Relaxed structures: CsMnCl3

Biaxial strain was applied to CsMnCl3 in the (001) plane. Positive strain is tensile. The atoms and the rest of the lattice relaxed, so that the only stress is the imposed one.

CsMnCl3 (Pm-3m), spin-polarized, relaxed in PBEsol (VASP):
{"group": "Pm-3m", "cell": {"a": 5.007}, "sites": [["Cl", "3c", 0, 0.5, 0.5], ["Cs", "1a", 0, 0, 0], ["Mn", "1b", 0.5, 0.5, 0.5]]}

CsMnCl3 (Pm-3m), spin-polarized, relaxed in LDA (GPAW):
{"group": "Pm-3m", "cell": {"a": 4.907}, "sites": [["Cl", "3c", 0, 0.5, 0.5], ["Cs", "1a", 0, 0, 0], ["Mn", "1b", 0.5, 0.5, 0.5]]}

CsMnCl3 (Pm-3m), -3% biaxial strain in the (001) plane, spin-polarized, relaxed in PBEsol (VASP):
{"group": "P4/mmm", "cell": {"a": 4.857, "c": 5.129}, "sites": [["Cl", "1c", 0.5, 0.5, 0], ["Cl", "2e", 0, 0.5, 0.5], ["Cs", "1a", 0, 0, 0], ["Mn", "1d", 0.5, 0.5, 0.5]]}

CsMnCl3 (Pm-3m), -1.5% biaxial strain in the (001) plane, spin-polarized, relaxed in PBEsol (VASP):
{"group": "P4/mmm", "cell": {"a": 4.932, "c": 5.066}, "sites": [["Cl", "1c", 0.5, 0.5, 0], ["Cl", "2e", 0, 0.5, 0.5], ["Cs", "1a", 0, 0, 0], ["Mn", "1d", 0.5, 0.5, 0.5]]}

CsMnCl3 (Pm-3m), +1.5% biaxial strain in the (001) plane, spin-polarized, relaxed in PBEsol (VASP):
{"group": "P4/mmm", "cell": {"a": 5.082, "c": 4.951}, "sites": [["Cl", "1c", 0.5, 0.5, 0], ["Cl", "2e", 0, 0.5, 0.5], ["Cs", "1a", 0, 0, 0], ["Mn", "1d", 0.5, 0.5, 0.5]]}

CsMnCl3 (Pm-3m), +3% biaxial strain in the (001) plane, spin-polarized, relaxed in PBEsol (VASP):
{"group": "P4/mmm", "cell": {"a": 5.157, "c": 4.899}, "sites": [["Cl", "1c", 0.5, 0.5, 0], ["Cl", "2e", 0, 0.5, 0.5], ["Cs", "1a", 0, 0, 0], ["Mn", "1d", 0.5, 0.5, 0.5]]}

CsMnCl3 (Pm-3m), +3% biaxial strain in the (001) plane, spin-polarized, relaxed in LDA (GPAW):
{"group": "P4/mmm", "cell": {"a": 5.054, "c": 4.801}, "sites": [["Cl", "1c", 0.5, 0.5, 0], ["Cl", "2e", 0, 0.5, 0.5], ["Cs", "1a", 0, 0, 0], ["Mn", "1d", 0.5, 0.5, 0.5]]}

CsMnCl3 (Pm-3m), +3% biaxial strain in the (001) plane, other dimensions held, spin-polarized, relaxed in PBEsol (VASP):
{"group": "P4/mmm", "cell": {"a": 5.157, "c": 5.007}, "sites": [["Cl", "1c", 0.5, 0.5, 0], ["Cl", "2e", 0, 0.5, 0.5], ["Cs", "1a", 0, 0, 0], ["Mn", "1d", 0.5, 0.5, 0.5]]}
